Relaxed structures: PtSi on Cd2SeTe(110)

The contact is strained to fit the semiconductor's face, in one or more orientations, and the learned potential PET-MAD chose the terminations. DFT then relaxed each cell, with the semiconductor's middle held.

A periodic cell with two interfaces (Cd52Pt60Se24Si50Te28), relaxed in r2SCAN:
214
Lattice="0 6.3242 0 -18.003 0 0 2.8932 3.1122 44.4296" pbc="T T T"
Te -15.753 1.581 0
Te -11.252 1.581 0
Te -6.751 1.581 0
Te -2.25 1.581 0
Cd -13.502 6.213 0
Cd -9.002 6.213 0
Cd -4.501 6.213 0
Cd 0 6.213 0
Cd -15.753 3.273 2.25
Cd -11.252 3.273 2.25
Cd -6.751 3.273 2.25
Cd -2.25 3.273 2.25
Se -13.502 4.744 2.25
Se -9.001 4.744 2.25
Se -4.501 4.744 2.25
Se 0 4.744 2.25
Te -15.753 1.581 4.5
Te -11.252 1.581 4.5
Te -6.751 1.581 4.5
Te -2.25 1.581 4.5
Cd -13.502 6.213 4.5
Cd -9.002 6.213 4.5
Cd -4.501 6.213 4.5
Cd 0 6.213 4.5
Cd -15.804 3.303 6.732
Cd -11.234 3.309 6.707
Cd -6.668 3.299 6.732
Se -13.504 4.725 6.726
Se -8.96 4.729 6.727
Cd -2.22 3.201 6.83
Se -4.435 4.765 6.788
Se -0.026 4.777 6.79
Te -15.76 1.547 8.938
Te -11.227 1.6 8.941
Cd -13.493 6.259 8.91
Cd -8.959 6.289 8.891
Te -6.664 1.555 8.955
Cd -4.373 6.197 9.082
Cd -0.034 6.184 9.123
Te -2.21 1.655 9.211
Cd -6.749 3.421 10.995
Cd -11.157 3.489 10.964
Cd -15.495 3.297 11.093
Se -13.388 4.889 11.22
Se -8.956 4.915 11.185
Se 0.134 4.599 11.273
Se -4.507 4.766 11.371
Cd -2.222 3.305 11.652
Te -15.886 1.602 13.36
Te -2.184 1.165 13.603
Te -11.322 2.138 13.57
Te -7.274 2.158 13.598
Cd -17.069 5.233 13.78
Cd -13.056 5.387 13.883
Cd -9.227 5.45 13.865
Cd -5.396 5.368 13.89
Pt -9.311 3.052 15.327
Pt -16.568 3.074 15.482
Pt -12.944 3.065 15.487
Pt -5.645 3.059 15.514
Pt -11.147 6.667 15.454
Pt -7.334 6.661 15.46
Pt -14.803 6.797 15.496
Pt -2.123 3.009 15.588
Pt -3.814 6.837 15.599
Pt -0.408 6.892 15.57
Si -11.111 4.387 16.244
Si -7.487 4.382 16.238
Si -14.775 4.457 16.215
Si -3.843 4.492 16.24
Si -0.384 4.513 16.173
Si -9.285 7.439 16.931
Si -12.961 7.465 17.013
Si -16.573 1.217 17.072
Si -5.659 7.499 17.07
Si -2.091 1.213 17.199
Pt -9.32 3.515 18.052
Pt -14.758 6.074 18.101
Pt -11.121 6.061 18.083
Pt -7.534 6.052 18.083
Pt -12.957 3.532 18.163
Pt -5.68 3.542 18.181
Pt -16.533 3.563 18.163
Pt -0.299 6.041 18.154
Pt -3.905 6.084 18.192
Pt -2.118 3.568 18.256
Si -14.737 2.173 19.112
Si -11.125 2.158 19.064
Si -7.518 2.163 19.065
Si -3.906 2.192 19.18
Si -0.291 2.189 19.158
Si -16.494 5.331 19.849
Si -12.913 5.34 19.792
Si -9.315 5.318 19.765
Si -5.73 5.343 19.819
Si -2.066 5.372 19.86
Pt -9.316 2.924 20.82
Pt -11.095 6.75 20.778
Pt -3.905 6.734 20.841
Pt -14.675 6.761 20.801
Pt -7.52 6.767 20.775
Pt -0.269 6.786 20.844
Pt -16.472 2.909 20.897
Pt -12.885 2.929 20.888
Pt -5.716 2.937 20.879
Pt -2.09 2.959 20.931
Si -7.55 4.341 21.83
Si -14.689 4.336 21.879
Si -11.101 4.333 21.855
Si -3.922 4.321 21.878
Si -0.251 4.345 21.888
Si -9.33 7.513 22.538
Si -5.751 7.489 22.534
Si -16.479 7.515 22.602
Si -12.908 7.489 22.558
Si -2.071 7.488 22.559
Pt -11.122 6.093 23.535
Pt -7.537 6.078 23.525
Pt -3.904 6.12 23.498
Pt -12.927 3.577 23.638
Pt -9.34 3.596 23.616
Pt -5.738 3.589 23.585
Pt -2.093 3.572 23.6
Pt -14.698 6.085 23.561
Pt -0.289 6.087 23.576
Pt 1.505 3.616 23.666
Si -14.718 2.173 24.646
Si -11.102 2.171 24.621
Si -7.535 2.16 24.588
Si -3.925 2.204 24.576
Si -0.277 2.167 24.631
Si -12.908 5.333 25.337
Si -9.289 5.323 25.311
Si -5.727 5.336 25.259
Si -2.107 5.341 25.275
Si 1.475 5.333 25.362
Pt -3.922 6.713 26.168
Pt -12.891 2.916 26.327
Pt -9.276 2.896 26.329
Pt -5.722 2.873 26.256
Pt -2.114 2.895 26.25
Pt -14.728 6.7 26.292
Pt -11.072 6.688 26.264
Pt -7.485 6.694 26.255
Pt -0.359 6.701 26.289
Pt 1.479 2.882 26.37
Si -3.918 4.36 27.22
Si -14.735 4.295 27.43
Si -11.068 4.302 27.403
Si -7.463 4.35 27.361
Si -0.344 4.341 27.392
Si -12.905 7.587 28.154
Si -9.28 7.599 28.228
Si -5.647 7.646 28.233
Si -2.151 7.636 28.23
Si 1.487 7.594 28.264
Pt -5.604 3.693 28.837
Pt -2.218 3.671 28.831
Pt -3.902 6.157 28.829
Pt -9.247 3.626 28.932
Pt -11.136 6.207 28.941
Pt -7.476 6.219 28.935
Pt -12.893 3.545 28.962
Pt 1.444 3.621 28.972
Pt -14.66 6.198 28.969
Pt -0.321 6.214 28.958
Cd -14.758 2.219 30.541
Cd -11.019 2.216 30.53
Cd -6.996 8.396 30.624
Cd -0.757 8.426 30.609
Te -3.894 4.317 30.822
Te -12.879 5.347 30.84
Te -8.185 4.764 31.066
Te 0.404 4.795 31.096
Cd -3.858 6.405 32.836
Se -6.2 7.746 33.14
Se -1.532 7.765 33.137
Se -10.665 8.045 33.2
Se -15.063 8.056 33.216
Cd -8.563 6.451 33.344
Cd 0.832 6.476 33.358
Cd -12.867 6.63 33.506
Te -3.866 4.743 35.243
Cd -6.052 2.972 35.317
Cd -1.677 2.978 35.321
Cd -15.145 3.082 35.54
Cd -10.584 3.069 35.527
Te -12.861 4.714 35.494
Te -8.32 4.679 35.484
Te 0.59 4.688 35.488
Cd -3.862 6.32 37.602
Se -6.069 7.886 37.644
Se -1.656 7.888 37.645
Cd -12.861 6.426 37.726
Cd -8.295 6.418 37.701
Cd 0.572 6.422 37.705
Se -15.132 7.844 37.702
Se -10.592 7.844 37.7
Cd -15.11 3.001 39.929
Cd -10.609 3.001 39.929
Cd -6.108 3.001 39.929
Cd -1.608 3.001 39.929
Te -12.859 4.693 39.929
Te -8.359 4.693 39.929
Te -3.858 4.693 39.929
Te 0.643 4.693 39.929
Cd -12.859 6.386 42.18
Cd -8.359 6.386 42.18
Cd -3.858 6.386 42.18
Cd 0.643 6.386 42.18
Se -15.11 7.856 42.18
Se -10.609 7.856 42.18
Se -6.108 7.856 42.18
Se -1.608 7.856 42.18

A periodic cell with two interfaces (Cd39Pt36Se18Si32Te21), relaxed in r2SCAN:
146
Lattice="0 6.3242 0 -13.5023 0 0 -2.9709 3.1796 41.9496" pbc="T T T"
Te -11.252 1.581 0
Te -6.751 1.581 0
Te -2.25 1.581 0
Cd -9.002 6.213 0
Cd -4.501 6.213 0
Cd 0 6.213 0
Cd -11.252 3.273 2.25
Cd -6.751 3.273 2.25
Cd -2.25 3.273 2.25
Se -13.502 4.744 2.25
Se -9.002 4.744 2.25
Se -4.501 4.744 2.25
Te -11.252 1.581 4.5
Te -6.751 1.581 4.5
Te -2.25 1.581 4.5
Cd -13.502 6.213 4.5
Cd -9.002 6.213 4.5
Cd -4.501 6.213 4.5
Cd -6.73 3.34 6.695
Se -9.037 4.711 6.702
Se -4.456 4.746 6.743
Cd -2.222 3.234 6.799
Cd -11.307 3.251 6.78
Se -13.517 4.776 6.785
Te -6.739 1.521 8.833
Cd -9.06 6.274 8.858
Cd -4.428 6.244 8.969
Te -11.293 1.625 9.094
Cd -13.539 6.222 9.063
Te -2.237 1.663 9.153
Cd -6.718 3.32 10.933
Se -8.973 4.768 11.058
Se -4.516 4.782 11.213
Cd -11.246 3.372 11.329
Se -13.523 4.787 11.332
Cd -2.304 3.288 11.523
Te -6.731 1.811 13.283
Cd -8.683 6.075 13.331
Cd -5.376 5.668 13.618
Cd -13.492 5.825 13.842
Te -2.018 1.661 13.881
Te -11.449 2.037 13.874
Pt -13.59 3.327 15.285
Pt -6.741 3.5 15.3
Pt -10.439 6.159 15.334
Pt -3.441 6.225 15.498
Si -11.261 3.999 15.738
Si -4.473 4.121 15.779
Si -8.57 4.862 15.973
Si -1.725 4.796 16.131
Pt -2.7 2.567 16.7
Pt -12.874 5.744 16.698
Pt -6.137 5.857 16.682
Pt -9.406 2.601 16.761
Si -7.017 1.771 16.969
Si -13.728 1.714 17.117
Si -11.021 7.145 17.513
Si -4.302 7.167 17.541
Pt -5.261 3.208 18.005
Pt -8.563 6.367 17.974
Pt -11.927 3.163 18.055
Pt -1.718 6.32 18.097
Si -2.601 3.944 18.634
Si -9.348 4.042 18.622
Si -6.658 5.006 18.934
Si -13.373 4.931 19.001
Pt -7.613 2.543 19.532
Pt -4.081 5.704 19.522
Pt -14.289 2.495 19.578
Pt -10.844 5.724 19.553
Si -5.067 1.802 20.001
Si -11.769 1.765 20.06
Si -9.01 7.121 20.446
Si -2.299 7.135 20.438
Pt -3.258 3.187 20.943
Pt -6.483 6.39 20.94
Pt -9.995 3.228 21.024
Pt -13.22 6.35 21.02
Si -14.178 3.974 21.523
Si -7.469 3.961 21.517
Si -4.709 4.928 21.901
Si -11.41 4.966 21.961
Pt -12.396 2.544 22.441
Pt -5.636 2.564 22.409
Pt -8.866 5.707 22.435
Pt -2.188 5.657 22.386
Si -9.82 1.847 23.031
Si -3.103 1.772 22.962
Si -13.879 7.11 23.328
Si -7.133 7.209 23.342
Pt -14.763 3.168 23.864
Pt -4.555 6.334 23.902
Pt -7.915 3.213 23.991
Pt -11.222 6.376 23.956
Si -12.18 4.009 24.421
Si -5.458 3.99 24.445
Si -2.755 4.885 24.844
Si -9.466 4.939 24.994
Pt -7.075 5.769 25.202
Pt -3.608 2.589 25.263
Pt -10.345 2.7 25.279
Pt -13.782 5.734 25.263
Si -14.755 7.966 25.827
Si -7.911 8.031 25.989
Si -5.219 7.17 26.22
Si -12.008 7.29 26.184
Pt -13.041 3.07 26.465
Pt -6.043 3.008 26.623
Pt -2.891 6.499 26.675
Pt -9.739 6.669 26.661
Cd -2.983 2.676 28.115
Te -14.457 4.833 28.079
Te -5.028 5.207 28.084
Cd -11.1 2.518 28.339
Cd -7.795 2.927 28.627
Te -9.747 4.984 28.678
Cd -14.165 6.465 30.432
Cd -5.224 6.548 30.625
Se -2.947 7.962 30.623
Se -11.954 7.957 30.744
Se -7.496 7.945 30.897
Cd -9.75 6.5 31.024
Te -14.234 4.841 32.8
Cd -2.932 3.075 32.889
Te -5.177 4.803 32.86
Cd -12.043 3.099 32.983
Cd -7.41 3.129 33.095
Te -9.731 4.698 33.121
Cd -14.25 6.414 35.153
Cd -5.165 6.431 35.171
Se -12.016 7.924 35.209
Se -7.435 7.89 35.249
Se -2.956 7.954 35.167
Cd -9.743 6.52 35.256
Cd -11.972 3.068 37.449
Cd -7.472 3.068 37.449
Cd -2.971 3.068 37.449
Te -14.223 4.76 37.449
Te -9.722 4.76 37.449
Te -5.221 4.76 37.449
Cd -14.223 6.453 39.699
Cd -9.722 6.453 39.699
Cd -5.221 6.453 39.699
Se -11.972 7.923 39.699
Se -7.472 7.923 39.699
Se -2.971 7.923 39.699

A periodic cell with two interfaces (Cd39Pt40Se18Si32Te21), relaxed in r2SCAN:
150
Lattice="0 6.3242 0 -13.5023 0 0 6.2131 0.29 42.08" pbc="T T T"
Te -11.252 1.581 0
Te -6.751 1.581 0
Te -2.25 1.581 0
Cd -9.002 6.213 0
Cd -4.501 6.213 0
Cd 0 6.213 0
Cd -11.252 3.273 2.25
Cd -6.751 3.273 2.25
Cd -2.25 3.273 2.25
Se -9.002 4.744 2.25
Se -4.501 4.744 2.25
Se 0 4.744 2.25
Te -11.252 1.581 4.5
Te -6.751 1.581 4.5
Te -2.25 1.581 4.5
Cd -9.002 6.213 4.5
Cd -4.501 6.213 4.5
Cd 0 6.213 4.5
Cd -11.251 3.298 6.729
Se -8.98 4.723 6.732
Se -0.017 4.724 6.733
Cd -6.709 3.262 6.766
Cd -2.287 3.262 6.767
Se -4.498 4.778 6.776
Te -11.248 1.527 8.926
Cd -8.93 6.254 8.919
Cd -0.064 6.253 8.923
Te -6.723 1.617 9.052
Te -2.269 1.617 9.054
Cd -4.496 6.213 9.076
Cd -11.245 3.392 10.951
Se -9.012 4.819 11.195
Se 0.024 4.82 11.2
Cd -6.806 3.312 11.342
Cd -2.181 3.31 11.345
Se -4.493 4.673 11.267
Te -6.519 1.476 13.524
Te -2.446 1.473 13.533
Te -11.243 2.577 13.74
Cd -9.477 5.458 13.732
Cd 0.487 5.461 13.737
Cd -4.49 4.525 13.993
Pt 2.257 0.526 15.474
Pt -4.49 0.552 15.486
Pt -7.983 0.617 15.608
Pt -1.002 0.615 15.637
Pt -6.362 3.147 15.56
Pt -2.619 3.145 15.566
Pt -9.48 3.18 15.647
Pt 0.489 3.178 15.646
Si -6.253 5.459 16.209
Si -2.737 5.456 16.219
Si -9.583 5.441 16.444
Si 0.602 5.435 16.443
Si -4.491 2.467 16.971
Si 2.255 2.378 17.131
Si -7.89 2.427 17.293
Si -1.094 2.431 17.303
Pt -4.495 0.146 18.237
Pt -6.1 3.932 18.209
Pt -2.88 3.933 18.214
Pt -9.642 3.891 18.332
Pt 0.646 3.898 18.337
Pt -7.855 6.409 18.322
Pt 2.253 6.399 18.296
Pt -1.126 6.418 18.354
Si -9.556 1.501 19.337
Si -6.147 1.542 19.259
Si -2.842 1.535 19.275
Si 0.57 1.51 19.353
Si -7.828 4.67 19.998
Si -4.488 4.734 20.008
Si -1.158 4.672 20.021
Si 2.247 4.685 20.103
Pt -6.148 3.216 21.031
Pt -2.841 3.217 21.037
Pt -7.808 0.74 21.111
Pt -4.484 0.738 21.134
Pt 2.254 0.739 21.122
Pt -9.506 3.211 21.07
Pt 0.51 3.208 21.103
Pt -1.162 0.735 21.154
Si -9.519 5.603 22.111
Si -6.144 5.569 22.149
Si 0.54 5.593 22.145
Si -2.836 5.569 22.177
Si 2.253 2.448 22.836
Si -7.835 2.431 22.85
Si -4.486 2.408 22.911
Si -1.151 2.433 22.905
Pt -9.552 3.869 23.822
Pt -6.174 3.847 23.891
Pt -2.826 3.845 23.913
Pt 0.576 3.867 23.88
Pt -7.845 6.333 23.877
Pt -1.146 6.372 23.947
Pt 2.269 6.358 23.859
Pt -4.497 6.334 23.997
Si -9.544 1.549 24.868
Si 0.597 1.534 24.942
Si -6.201 1.541 24.977
Si -2.825 1.473 25.098
Si -1.073 4.759 25.85
Si -7.936 4.823 25.909
Si -4.501 4.775 25.945
Si 2.322 4.827 25.869
Pt -7.928 0.809 26.502
Pt 2.297 0.807 26.49
Pt -9.571 3.279 26.538
Pt -1.002 0.7 26.621
Pt -6.22 3.345 26.617
Pt 0.631 3.331 26.592
Pt -4.582 0.757 26.663
Pt -2.767 3.339 26.65
Cd -6.544 5.547 28.326
Cd 0.829 5.625 28.261
Cd -2.775 5.679 28.261
Te 3.902 1.444 28.533
Te -1.012 2.462 28.565
Te -5.482 2.011 28.823
Cd 4.007 3.602 30.456
Se 1.738 5.069 30.763
Se -7.17 4.916 30.857
Se -2.681 5.215 30.943
Cd -4.77 3.638 31.042
Cd -0.489 3.73 31.179
Te 4.005 1.969 32.894
Cd -7.325 6.511 32.99
Cd 1.854 6.51 33.041
Te -0.454 1.824 33.17
Te -5.041 1.856 33.168
Cd -2.774 0.258 33.252
Cd 4 3.509 35.269
Se -7.308 5.076 35.299
Se 1.779 5.052 35.309
Cd -5.079 3.609 35.365
Cd -0.461 3.597 35.361
Se -2.763 4.989 35.379
Te -5.039 1.871 37.58
Te -0.538 1.871 37.58
Te 3.963 1.871 37.58
Cd -7.289 6.503 37.58
Cd -2.788 6.503 37.58
Cd 1.712 6.503 37.58
Cd -5.039 3.563 39.83
Cd -0.538 3.563 39.83
Cd 3.963 3.563 39.83
Se -7.289 5.034 39.83
Se -2.788 5.034 39.83
Se 1.712 5.034 39.83

A periodic cell with two interfaces (Cd36Pt37Se18Si32Te19), relaxed in r2SCAN:
142
Lattice="-4.5008 6.3242 0 -9.0015 -6.3242 0 0.3625 4.3511 39.5103" pbc="T T T"
Te -6.751 -4.744 0
Cd -9.002 -0.111 0
Cd -4.501 -0.111 0
Te -6.751 1.581 0
Te -2.25 1.581 0
Cd -4.501 6.213 0
Cd -6.751 -3.051 2.25
Se -9.002 -1.581 2.25
Se -4.501 -1.581 2.25
Cd -6.751 3.273 2.25
Cd -2.25 3.273 2.25
Se -4.501 4.744 2.25
Cd -9.002 -0.111 4.5
Cd -4.501 -0.111 4.5
Te -11.252 1.58 4.5
Te -6.751 1.58 4.5
Te -2.25 1.581 4.5
Cd -4.501 6.213 4.5
Se -9.009 -1.598 6.728
Cd -6.735 3.315 6.702
Cd -2.266 3.278 6.741
Cd -6.748 -3.065 6.766
Se -4.491 -1.581 6.754
Se -4.5 4.778 6.753
Te -6.743 1.475 8.834
Cd -9.045 -0.127 8.96
Cd -4.406 -0.077 8.98
Cd -4.56 6.26 8.991
Te -11.273 1.6 9.052
Te -2.245 1.7 9.066
Cd -6.764 3.233 10.951
Cd -6.736 -2.768 11.056
Se -4.402 -1.532 11.236
Se -4.634 4.787 11.199
Se -8.998 -1.406 11.287
Cd -2.287 3.501 11.264
Te -6.77 1.631 13.359
Te -2.126 1.768 13.565
Te -11.277 2.551 13.819
Cd -5.464 5.377 13.873
Cd -4.049 -1.385 13.999
Cd -8.369 -0.737 14.055
Te -11.55 -0.818 14.275
Pt -4.511 1.196 14.763
Pt -6.515 3.328 15.414
Pt -8.675 -3.116 15.548
Pt -9.457 2.889 15.758
Pt -2.572 3.15 15.814
Si -9.883 0.653 16.45
Si -3.192 0.673 16.578
Si -6.345 1.37 16.77
Pt -5.263 -0.714 16.901
Si -4.606 3.498 16.918
Pt -2.946 5.728 16.934
Si -4.288 7.643 16.882
Si -6.816 -2.722 16.953
Pt -8.114 -0.742 17.173
Pt -5.869 5.514 17.164
Si -7.897 4.17 17.288
Si -10.067 -2.15 17.392
Pt -8.36 1.856 18.096
Pt -1.719 1.756 18.216
Pt -11.215 1.687 18.447
Pt -4.515 1.61 18.542
Si -5.083 -0.861 19.264
Si -2.831 5.454 19.298
Pt -7.197 -2.151 19.619
Si -8.362 -0.09 19.579
Pt -4.916 4.139 19.637
Si -6.124 6.154 19.636
Si -6.522 1.998 19.729
Si -4.228 8.305 19.699
Pt -10.028 -2.39 19.936
Pt -7.773 3.979 19.909
Si -9.81 2.7 20.166
Si -3.067 2.676 20.232
Pt -10.315 0.285 20.853
Pt -3.579 0.266 20.908
Pt -6.417 0.112 21.186
Pt -4.151 6.43 21.181
Si -7.036 -2.413 22.015
Si -4.77 3.899 22.047
Si -10.248 -1.625 22.38
Pt -6.886 2.623 22.369
Pt -0.15 2.601 22.392
Si -8 4.693 22.415
Si -8.389 0.489 22.513
Si -6.14 6.784 22.533
Pt -9.759 2.419 22.645
Pt -3.001 2.38 22.73
Si -11.781 1.125 22.938
Si -5.048 1.128 22.99
Pt -5.489 -1.274 23.568
Pt -3.225 5.032 23.568
Pt -8.318 -1.462 23.87
Pt -6.056 4.859 23.93
Si -4.478 8.687 24.841
Si -6.765 2.472 24.887
Pt -8.774 1.022 24.952
Pt -6.545 7.295 25.138
Si -9.944 3.125 25.161
Si -3.115 3.126 25.178
Pt -11.648 0.874 25.348
Si -8.082 5.31 25.322
Si -10.267 -1 25.351
Pt -4.984 0.895 25.395
Si -6.985 -0.411 25.816
Si -4.653 5.94 25.806
Pt -11.904 3.612 26.257
Pt -5.088 3.651 26.251
Pt -8.121 3.421 26.604
Pt -1.239 3.402 26.57
Cd -10.847 1.148 27.968
Cd -6.557 7.375 27.952
Cd -6.054 0.975 28.109
Se -4.138 2.831 28.484
Se -4.084 9.108 28.498
Se -8.45 2.253 28.782
Te -6.44 5.989 30.39
Te -1.93 5.994 30.425
Te -6.269 -0.524 30.503
Cd -8.673 -1.965 30.635
Cd -8.542 4.113 30.654
Cd -4.178 4.348 30.661
Cd -6.339 1.23 32.702
Cd -10.896 1.294 32.728
Cd -6.392 7.621 32.723
Se -4.142 2.765 32.794
Se -4.148 9.091 32.788
Se -8.593 2.672 32.877
Cd -8.639 -2.084 35.01
Te -6.389 -0.393 35.01
Cd -8.639 4.24 35.01
Cd -4.138 4.24 35.01
Te -6.389 5.932 35.01
Te -1.888 5.932 35.01
Cd -10.889 1.3 37.26
Cd -6.389 1.3 37.26
Se -8.639 2.77 37.26
Se -4.138 2.77 37.26
Cd -6.389 7.625 37.26
Se -4.138 9.095 37.26
